Relaxed structures: P31c Ge3N4(10-10) on Ia-3 La2O3(110)

2 cells of Ge3N4(10-10) on 1 of La2O3(110), with [1-213] along [1-1-1]; the film is strained by −2.3% and −4.5% in the plane and +2.5% along its normal. The learned potential PET-MAD placed the film on the substrate, for up to three pairs of terminations. DFT then relaxed up to 6 Å on each side of the interface, with the rest of the substrate held and the rest of the film rigid, and the same atoms of each slab alone.

The interface (72 Ge, 40 La, 96 N and 60 O atoms), relaxed in r2SCAN+rVV10:
268
Lattice="9.8162 0 0 -3.2721 9.2548 0 0 0 53.76" pbc="T T F"
O 0.89 4.561 6.51
La 4.711 0.272 6.567
O 4.1 2.507 6.579
O 7.115 6.402 6.711
La 1.665 2.4 6.798
La 4.948 6.988 6.772
O 2.652 7.501 6.79
O -0.659 2.122 7.048
La -1.365 4.477 6.957
O 2.568 0.045 7.122
La 1.816 5.771 8.287
O 5.627 0.937 8.54
O 4.325 5.663 8.494
O 5.628 8.332 8.454
La -1.796 7.83 8.577
La 4.753 3.272 8.674
O 2.262 3.368 8.818
O 7.13 3.611 8.769
O -0.551 5.779 8.771
La 8.031 1.32 8.885
O 2.236 6.903 10.434
O -0.788 9.168 10.369
La 4.723 7.082 10.466
O -0.532 2.456 10.591
La 4.898 0.006 10.671
La -1.616 4.638 10.671
O 7.094 6.813 10.722
La 1.826 2.185 10.882
O 4.312 2.358 10.881
O 7.343 0.053 10.964
La -1.45 7.966 12.423
O 7.095 3.458 12.494
O 4.314 5.945 12.508
O -0.551 5.642 12.583
La 8.367 1.421 12.651
O 2.231 3.675 12.719
La 1.822 6.048 12.651
O 0.895 0.901 12.809
O 0.895 8.362 12.794
La 4.722 3.602 12.88
La 7.994 4.759 14.427
O -2.488 7.166 14.444
O 4.167 9.246 14.355
O 4.056 2.019 14.565
La 1.636 2.314 14.655
O -0.784 2.609 14.744
La 4.908 6.941 14.655
O 2.488 6.716 14.865
La 1.822 9.123 14.883
O 5.649 4.636 14.955
La 8.367 1.025 16.43
O 2.377 3.726 16.501
O -0.895 5.52 16.516
O 1.041 0.953 16.591
La 4.722 3.207 16.659
La -1.823 7.834 16.659
O 0.551 8.241 16.727
O 5.993 1.169 16.816
O 5.503 7.937 16.801
La 1.45 5.916 16.887
La 1.45 2.446 18.434
O 5.76 4.558 18.362
O 8.775 2.271 18.452
O 2.721 7.071 18.573
La 4.908 0 18.662
La -1.636 4.627 18.662
O 3.823 2.184 18.752
La 5.095 6.809 18.891
O -2.231 6.984 18.873
O 0.784 4.697 18.963
La 5.092 3.327 20.34
O 0.628 8.063 20.537
O 5.987 1.055 20.552
O 0.937 1.364 20.572
La 8.346 1.479 20.746
O 5.444 8.362 20.727
O 7.424 3.739 20.832
La 1.853 6.009 20.793
La -1.783 8.319 20.755
O 4.267 5.527 21.073
O 0.82 4.266 21.867
O 3.827 2.467 22.175
O 7.376 6.714 22.306
La 4.738 0.149 22.447
La 4.963 7.12 22.723
La 1.535 2.25 22.797
La -1.266 4.56 22.775
O -0.95 9.219 22.817
O 2.679 7.455 22.92
O 8.979 2.25 23.226
O 6.027 1.629 23.933
La 4.845 3.512 23.873
O 0.127 6.153 23.956
La -1.561 7.568 24.306
O 6.715 5.154 24.569
O 2.664 3.505 24.787
O 6.026 8.543 24.822
O 4.237 5.977 24.878
La 7.873 1.592 25.323
La 1.907 6.408 25.266
Ge 5.6 5.5 25.932
Ge 3.238 0.438 26.075
Ge 3.083 3.567 26.528
N 4.93 3.917 26.607
Ge 6.436 8.448 26.585
N -1.554 8.57 26.731
N 7.679 3.511 27.111
N -0.439 5.841 27.143
N 6.093 6.71 27.146
N 1.018 8.343 27.124
N 6.013 1.253 27.161
N 2.899 1.894 27.191
N 2.196 4.973 27.194
N 8.748 0.504 27.267
Ge 6.075 2.953 27.727
Ge -0.495 7.499 27.806
Ge -1.217 4.59 28.203
Ge 5.324 0.042 28.296
Ge 1.735 4.743 28.918
Ge 8.291 0.142 28.955
Ge 2.821 1.799 28.998
Ge 6.097 6.442 28.963
N 0.138 3.931 29.236
N 3.426 8.542 29.204
N 7.483 5.405 29.545
N 4.21 0.787 29.61
N 5.802 3.134 29.588
N 2.872 3.491 29.647
N 4.556 5.803 29.63
N -0.746 7.744 29.633
N 6.155 8.117 29.636
N 1.284 1.18 29.67
N 1.783 6.275 29.894
N 8.333 1.615 29.989
Ge 0.113 2.443 30.263
Ge 4.421 4.121 30.278
Ge 3.39 7.064 30.252
Ge -2.124 8.75 30.288
Ge 6.934 2.359 30.812
Ge 0.406 6.971 30.818
Ge 4.441 0.665 31.42
Ge 7.713 5.292 31.388
N 6.072 1.256 31.946
N 7.665 3.581 31.933
N -0.473 5.883 31.946
N 1.121 8.209 31.933
N 0.496 2.609 32.049
N 3.768 7.236 32.049
N 4.453 4.293 32.093
N -2.091 8.921 32.093
N 3.305 1.667 32.424
N 6.577 6.294 32.424
Ge 1.569 1.316 32.752
Ge 4.841 5.943 32.752
Ge -0.889 3.058 33.15
Ge 2.383 7.686 33.15
Ge 4.02 3.057 33.345
Ge -2.524 7.684 33.345
Ge 6.478 1.317 33.74
Ge -0.067 5.944 33.74
N 8.214 1.667 34.07
N 1.669 6.294 34.07
N 5.406 2.61 34.445
N -0.456 4.296 34.401
N -1.139 7.238 34.445
N 2.816 8.924 34.401
N 1.163 1.255 34.546
N 4.435 5.883 34.546
N 2.753 3.58 34.559
N 6.025 8.207 34.559
Ge 9.347 0.669 35.079
Ge 2.803 5.296 35.079
Ge 2.034 2.349 35.678
Ge 5.306 6.976 35.678
Ge 5.029 2.426 36.229
Ge -0.456 4.127 36.22
Ge -1.515 7.053 36.229
Ge 2.816 8.755 36.22
N 3.429 1.63 36.569
N 6.701 6.257 36.569
N 9.111 0.843 36.892
N 6.202 1.189 36.851
N 0.932 3.157 36.886
N 7.839 3.503 36.929
N 2.566 5.471 36.892
N -0.342 5.817 36.851
N 4.204 7.784 36.886
N 1.295 8.13 36.929
N 5.064 3.944 37.211
N -1.48 8.571 37.211
Ge 3.393 0.111 37.55
Ge 7.724 1.813 37.559
Ge 6.665 4.739 37.55
Ge 1.18 6.44 37.559
Ge 0.397 0.038 38.099
Ge 3.669 4.666 38.099
Ge 1.167 2.983 38.699
Ge 4.439 7.611 38.699
N 1.121 1.268 39.218
N 2.799 3.57 39.231
N 4.393 5.895 39.218
N 6.071 8.197 39.231
N 3.768 0.295 39.334
N 7.04 4.922 39.334
N 7.725 1.98 39.377
N 1.181 6.607 39.377
N 0.033 3.98 39.709
N 3.305 8.608 39.709
Ge 8.113 3.63 40.037
Ge 1.569 8.257 40.037
Ge 2.383 0.745 40.434
Ge 5.655 5.372 40.434
Ge 7.292 0.743 40.63
Ge 0.748 5.371 40.63
Ge 3.206 3.631 41.024
Ge 6.478 8.258 41.024
N 4.942 3.981 41.355
N -1.603 8.608 41.355
N 8.678 0.297 41.73
N 2.816 1.982 41.686
N 2.134 4.924 41.73
N 6.088 6.61 41.686
N 6.025 1.266 41.843
N 7.707 3.569 41.831
N -0.519 5.894 41.843
N 1.163 8.196 41.831
Ge 6.083 2.975 42.339
Ge -0.461 7.602 42.339
Ge 5.321 0.038 42.969
Ge -1.223 4.665 42.969
Ge 8.311 0.139 43.539
Ge 2.825 1.839 43.529
Ge 1.767 4.766 43.539
Ge 6.097 6.466 43.529
N 0.163 3.974 43.894
N 3.435 8.601 43.894
N 3.022 3.56 44.023
N 6.294 8.187 44.023
N 5.892 3.164 44.117
N -0.652 7.792 44.117
N 4.244 0.893 44.154
N 7.516 5.52 44.154
N 1.446 1.319 44.595
N 8.412 1.59 44.577
N 4.718 5.946 44.595
N 1.868 6.218 44.577
Ge 4.52 4.151 44.737
Ge -2.024 8.778 44.737
Ge -0.175 2.829 45.319
Ge 3.098 7.457 45.319
Ge 6.991 2.376 45.361
Ge 0.447 7.003 45.361
Ge 4.593 0.582 45.964
Ge 7.865 5.21 45.964
N 8.083 3.506 46.218
N 1.538 8.134 46.218
Ge 1.764 1.507 46.614
N 5.971 1.613 46.633
N 4.577 4.31 46.609
Ge 5.036 6.134 46.614
N -0.573 6.24 46.633
N -1.968 8.938 46.609
N 0.806 2.919 46.828
N 4.078 7.547 46.828
N 3.469 1.452 47.173
N 6.741 6.08 47.173
Ge 4.757 2.742 47.475
Ge -1.788 7.37 47.475

The strained slab of P31c Ge3N4(10-10) alone (72 Ge and 96 N atoms), relaxed in r2SCAN+rVV10:
168
Lattice="9.8162 0 0 -3.2721 9.2548 0 0 0 34.56" pbc="T T F"
Ge 3.055 0.561 6.929
Ge 6.329 5.188 6.929
N 5.07 3.904 7.03
N -1.471 8.531 7.031
N 8.969 0.795 7.356
N 2.421 5.422 7.356
N 2.874 2.174 7.573
Ge 3.366 4.009 7.6
N 7.559 4.038 7.604
N 6.146 6.802 7.573
Ge 6.64 8.636 7.602
N 1.013 8.666 7.603
N 6.383 1.298 7.936
N -0.16 5.924 7.938
Ge 6.171 2.987 8.253
Ge -0.372 7.613 8.255
Ge 5.334 0.172 8.866
Ge 7.972 0.682 8.854
Ge -1.209 4.8 8.866
Ge 1.428 5.308 8.856
Ge 2.862 1.995 9.476
Ge 6.135 6.62 9.476
N 3.08 3.785 9.584
N 0.232 4.05 9.625
N 6.354 8.41 9.585
N 3.505 8.678 9.623
N 5.838 3.328 10.046
N -0.706 7.953 10.048
N 4.219 0.978 10.08
N 7.492 5.605 10.081
N 1.364 1.394 10.176
N 4.636 6.021 10.176
N 8.311 1.845 10.259
N 1.768 6.471 10.26
Ge 0.109 2.602 10.671
Ge 4.442 4.3 10.683
Ge 3.381 7.23 10.671
Ge -2.101 8.928 10.683
Ge 6.933 2.489 11.237
Ge 0.39 7.115 11.237
Ge 4.417 0.803 11.869
Ge 7.689 5.431 11.87
N 6.043 1.396 12.371
N 7.636 3.721 12.358
N -0.501 6.024 12.371
N 1.092 8.349 12.358
N 0.467 2.749 12.474
N 4.425 4.434 12.518
N 3.739 7.376 12.474
N -2.119 9.061 12.518
N 3.277 1.807 12.849
N 6.549 6.434 12.849
Ge 1.54 1.456 13.178
Ge 4.813 6.083 13.178
Ge -0.918 3.199 13.575
Ge 2.354 7.826 13.575
Ge 3.991 3.197 13.77
Ge -2.553 7.825 13.77
Ge 6.449 1.457 14.165
Ge -0.095 6.085 14.165
N 8.185 1.807 14.495
N 1.641 6.435 14.495
N -0.485 4.436 14.826
N 2.788 9.064 14.826
N 5.377 2.751 14.87
N -1.167 7.378 14.87
N 1.134 1.395 14.972
N 2.725 3.72 14.984
N 4.406 6.023 14.972
N 5.997 8.348 14.984
Ge 9.318 0.809 15.504
Ge 2.774 5.436 15.504
Ge 2.006 2.489 16.104
Ge 5.278 7.117 16.104
Ge -0.484 4.268 16.645
Ge 2.788 8.895 16.645
Ge 5.001 2.566 16.654
Ge -1.543 7.193 16.654
N 3.4 1.77 16.995
N 6.672 6.398 16.995
N 9.082 0.984 17.318
N 6.174 1.33 17.276
N 0.903 3.297 17.311
N 2.538 5.611 17.318
N -0.37 5.957 17.276
N 4.175 7.925 17.311
N 7.811 3.643 17.354
N 1.266 8.271 17.354
N 5.035 4.084 17.636
N -1.509 8.711 17.636
Ge 3.365 0.252 17.975
Ge 7.695 1.953 17.984
Ge 6.637 4.879 17.975
Ge 1.151 6.581 17.984
Ge 0.368 0.179 18.524
Ge 3.64 4.806 18.524
Ge 1.138 3.123 19.124
Ge 4.41 7.751 19.124
N 1.092 1.408 19.642
N 4.364 6.035 19.642
N 2.771 3.71 19.656
N 6.043 8.337 19.656
N 3.739 0.435 19.759
N 7.697 2.12 19.802
N 7.011 5.063 19.759
N 1.153 6.747 19.802
N 0.005 4.12 20.134
N 3.277 8.748 20.134
Ge 8.085 3.77 20.462
Ge 1.54 8.397 20.462
Ge 2.354 0.885 20.859
Ge 5.626 5.512 20.859
Ge 7.264 0.884 21.055
Ge 0.719 5.511 21.055
Ge 3.177 3.771 21.449
Ge 6.449 8.398 21.449
N 4.913 4.121 21.78
N -1.631 8.748 21.78
N 2.788 2.123 22.111
N 6.06 6.75 22.111
N 8.649 0.437 22.155
N 2.105 5.064 22.155
N 5.997 1.407 22.268
N 7.678 3.709 22.256
N -0.547 6.034 22.268
N 1.134 8.336 22.256
Ge 6.054 3.115 22.764
Ge -0.49 7.743 22.764
Ge 5.292 0.178 23.394
Ge -1.252 4.805 23.394
Ge 8.283 0.279 23.964
Ge 2.797 1.979 23.954
Ge 1.739 4.907 23.964
Ge 6.068 6.606 23.954
N 0.135 4.114 24.319
N 3.407 8.742 24.319
N 2.993 3.7 24.448
N 6.265 8.328 24.448
N 5.863 3.305 24.542
N -0.681 7.932 24.542
N 4.215 1.033 24.579
N 7.487 5.66 24.579
N 1.417 1.459 25.02
N 8.384 1.731 25.002
N 4.689 6.087 25.02
N 1.84 6.358 25.002
Ge 4.491 4.291 25.163
Ge -2.053 8.919 25.163
Ge -0.203 2.97 25.744
Ge 3.069 7.597 25.744
Ge 6.962 2.516 25.786
Ge 0.418 7.143 25.786
Ge 4.565 0.723 26.389
Ge 7.837 5.35 26.389
N 8.054 3.647 26.644
N 1.51 8.274 26.644
Ge 1.735 1.647 27.039
N 4.548 4.45 27.034
Ge 5.007 6.274 27.039
N -1.996 9.078 27.034
N 5.942 1.753 27.058
N -0.602 6.38 27.058
N 0.777 3.06 27.254
N 4.049 7.687 27.254
N 3.441 1.593 27.598
N 6.713 6.22 27.598
Ge 4.728 2.882 27.9
Ge -1.816 7.51 27.9

The interface (72 Ge, 40 La, 96 N and 60 O atoms), relaxed in r2SCAN+rVV10:
268
Lattice="9.8162 0 0 -3.2721 9.2548 0 0 0 56" pbc="T T F"
La 1.867 5.608 7.44
O 5.573 0.933 7.491
O 5.866 8.563 7.536
O 4.21 5.542 7.623
La -1.835 7.83 7.647
La 4.71 3.201 7.68
O -0.43 5.976 7.731
La 7.859 1.274 7.842
O 2.182 3.456 7.843
O 6.941 3.511 7.938
La 4.751 7.072 9.238
O -0.828 9.176 9.156
O 2.235 6.875 9.32
O -0.577 2.401 9.466
La -1.573 4.601 9.461
La 1.604 9.248 9.512
O 7.155 6.83 9.561
O 7.274 0.117 9.808
La 1.767 2.192 9.774
O 4.268 2.349 9.793
O 7.106 3.474 11.384
O 4.337 5.976 11.374
La -1.453 7.955 11.352
La 8.341 1.429 11.549
O -0.543 5.659 11.494
O 2.224 3.686 11.622
La 1.822 6.041 11.55
O 0.886 0.883 11.701
O 0.866 8.359 11.686
La 4.739 3.617 11.759
O 4.167 9.246 13.231
La 7.994 4.759 13.303
O -2.488 7.166 13.32
O 4.056 2.019 13.441
La 1.636 2.314 13.531
La 4.908 6.941 13.531
O -0.784 2.609 13.62
O 2.488 6.716 13.742
O 5.649 4.636 13.831
La 1.822 9.123 13.759
La 8.367 1.025 15.306
O 2.377 3.726 15.377
O -0.895 5.52 15.392
O 1.041 0.953 15.467
La 4.722 3.207 15.535
La -1.823 7.834 15.535
O 0.551 8.241 15.602
O 5.993 1.169 15.692
O 5.503 7.937 15.677
La 1.45 5.916 15.763
O 5.76 4.558 17.238
O 8.775 2.271 17.328
La 1.45 2.446 17.31
O 2.721 7.071 17.449
La 4.908 0 17.538
La -1.636 4.627 17.538
O 3.823 2.184 17.628
O -2.231 6.984 17.749
O 0.784 4.697 17.839
La 5.095 6.809 17.767
La 5.095 3.339 19.314
O 1.041 1.318 19.399
O 0.551 8.085 19.385
O 5.993 1.014 19.474
La 8.367 1.421 19.542
La 1.822 6.048 19.542
O 5.503 8.302 19.61
O 7.439 3.735 19.685
O 4.167 5.529 19.7
La -1.823 8.23 19.77
O 4.008 2.476 21.253
O 0.84 4.654 21.293
La 4.713 0.129 21.364
La 1.595 2.263 21.53
O 7.338 6.659 21.52
La 4.909 6.999 21.504
O 2.463 7.223 21.64
O 8.934 2.042 21.815
La -1.489 4.502 21.844
O -0.921 9.245 21.849
La 1.81 5.601 23.273
O 4.296 5.571 23.26
La 4.748 3.201 23.443
O 5.615 0.897 23.486
O 2.245 3.329 23.489
O 5.588 8.341 23.475
O 7.104 3.646 23.719
La -1.825 7.908 23.68
La 7.95 1.283 23.899
O -0.469 5.858 23.879
La 4.797 6.818 25.142
O 2.283 0.334 25.225
O -0.474 2.616 25.244
O 6.945 6.565 25.359
O 4.248 2.546 25.547
La 1.841 2.596 25.637
La 8.156 4.646 25.636
O 2.761 5.136 25.717
O 3.663 8.851 25.922
La 4.5 0.45 26.025
Ge 0.141 0.222 27.421
Ge 3.175 5.061 27.414
Ge 3.647 8.447 27.667
N 4.02 6.664 27.796
N 0.775 1.869 27.963
N -1.375 4.044 28.091
N 4.711 4.283 28.248
N 2.019 8.854 28.239
N 3.613 1.702 28.337
N -1.639 8.738 28.312
N 1.726 4.577 28.352
N 5.158 9.17 28.375
Ge 0.209 3.463 28.539
N 6.907 6.194 28.707
Ge 2.117 1.112 29.029
Ge 5.196 5.887 28.988
Ge 4.417 2.906 29.398
Ge 8.027 4.945 29.604
Ge -2.136 7.575 29.58
Ge 5.292 0.095 29.97
Ge 8.435 0.028 30.208
Ge 1.966 4.653 30.178
N 5.597 1.872 30.326
N 0.335 3.857 30.416
N -0.959 6.451 30.364
N 1.686 1.365 30.818
N 8.526 1.685 30.847
N 3.362 3.663 30.774
N 4.882 6.067 30.813
N 6.574 8.345 30.838
N 3.559 8.676 30.757
N 1.977 6.274 30.892
N 7.106 4.188 31.001
N 0.62 8.77 31.013
Ge 0.271 2.366 31.44
Ge 6.954 2.413 31.412
Ge 0.393 6.98 31.414
Ge 3.504 7.038 31.468
Ge 2.821 0.59 32
Ge 6.03 5.255 31.984
Ge 3.549 3.528 32.585
Ge 6.816 8.164 32.621
N 3.531 1.802 33.122
N 5.142 4.152 33.109
N 6.803 6.429 33.122
N -1.402 8.779 33.109
N 6.941 1.98 33.225
N 0.397 6.608 33.225
N 0.128 2.315 33.269
N 3.4 6.942 33.269
N 2.222 4.273 33.6
N 5.494 8.9 33.6
Ge 8.518 1.399 33.929
Ge 1.974 6.027 33.929
Ge 6.056 3.136 34.326
Ge -0.489 7.763 34.326
Ge 1.149 3.135 34.521
Ge 4.421 7.763 34.521
Ge 3.609 1.398 34.916
Ge 6.881 6.026 34.916
N 7.13 4.272 35.246
N 0.586 8.9 35.246
N 2.032 1.978 35.622
N 5.033 2.315 35.577
N 5.304 6.605 35.622
N -1.511 6.942 35.577
N 8.44 1.803 35.722
N 0.234 4.155 35.735
N 1.896 6.43 35.722
N 3.506 8.783 35.735
Ge 8.449 3.537 36.255
Ge 1.904 8.164 36.255
Ge 7.699 0.616 36.855
Ge 1.155 5.243 36.855
Ge 2.081 2.394 37.405
Ge 5.192 2.371 37.397
Ge -1.352 6.998 37.397
Ge 5.353 7.022 37.405
N 2.298 4.169 37.746
N 5.57 8.796 37.746
N 3.637 1.7 38.027
N 6.91 6.328 38.027
N 6.57 1.386 38.062
N 8.205 3.701 38.069
N 5.274 4.013 38.105
N 0.026 6.014 38.062
N 1.661 8.329 38.069
N -1.27 8.641 38.105
N 0.661 1.856 38.387
N 3.933 6.483 38.387
Ge 0.446 0.081 38.726
Ge 3.557 0.058 38.735
Ge 3.718 4.708 38.726
Ge 6.829 4.686 38.735
Ge -0.485 2.93 39.276
Ge 2.788 7.558 39.276
Ge 6.812 1.223 39.875
Ge 0.268 5.85 39.875
N 8.414 1.838 40.394
N 0.259 4.115 40.407
N 1.87 6.465 40.394
N 3.531 8.743 40.407
N 3.669 4.294 40.51
N -2.875 8.921 40.51
N 3.4 0.001 40.553
N 6.672 4.628 40.553
N 5.494 1.959 40.885
N -1.05 6.587 40.885
Ge 5.246 3.713 41.213
Ge -1.298 8.34 41.213
Ge 9.328 0.822 41.61
Ge 2.784 5.45 41.61
Ge 4.421 0.822 41.806
Ge 7.693 5.449 41.806
Ge 0.337 3.712 42.2
Ge 3.609 8.339 42.2
N 0.586 1.959 42.531
N 3.858 6.586 42.531
N 8.305 0.001 42.862
N -1.24 4.292 42.906
N 1.761 4.629 42.862
N 2.032 8.919 42.906
N 3.506 1.841 43.019
N 5.168 4.116 43.007
N 6.778 6.469 43.019
N -1.377 8.744 43.007
Ge 1.914 1.218 43.515
Ge 5.186 5.845 43.515
Ge 4.43 2.915 44.145
Ge -2.115 7.543 44.145
Ge 8.444 0.041 44.705
Ge 5.331 0.062 44.715
Ge -1.213 4.69 44.715
Ge 1.899 4.668 44.705
N 5.543 1.839 45.07
N -1.001 6.466 45.07
N 0.342 3.909 45.199
N 3.614 8.536 45.199
N 1.672 1.335 45.293
N 3.264 3.646 45.33
N 4.944 5.962 45.293
N 6.536 8.273 45.33
N 8.474 1.514 45.771
N 7.268 4.111 45.753
N 1.93 6.142 45.771
N 0.724 8.738 45.753
Ge 0.284 2.299 45.913
Ge 3.557 6.927 45.913
Ge 2.782 0.561 46.537
Ge 6.51 2.538 46.496
Ge 6.054 5.189 46.537
Ge -0.034 7.166 46.496
Ge 3.674 3.42 47.14
Ge 6.946 8.047 47.14
N 5.352 3.783 47.395
N -1.192 8.41 47.395
Ge 8.403 1.152 47.79
N 3.161 1.778 47.809
N 0.153 2.193 47.785
Ge 1.859 5.779 47.79
N 6.433 6.405 47.809
N 3.425 6.82 47.785
N 6.752 1.584 48.005
N 0.208 6.212 48.005
N 2.478 4.19 48.349
N 5.751 8.817 48.349
Ge 1.692 2.546 48.651
Ge 4.964 7.173 48.651
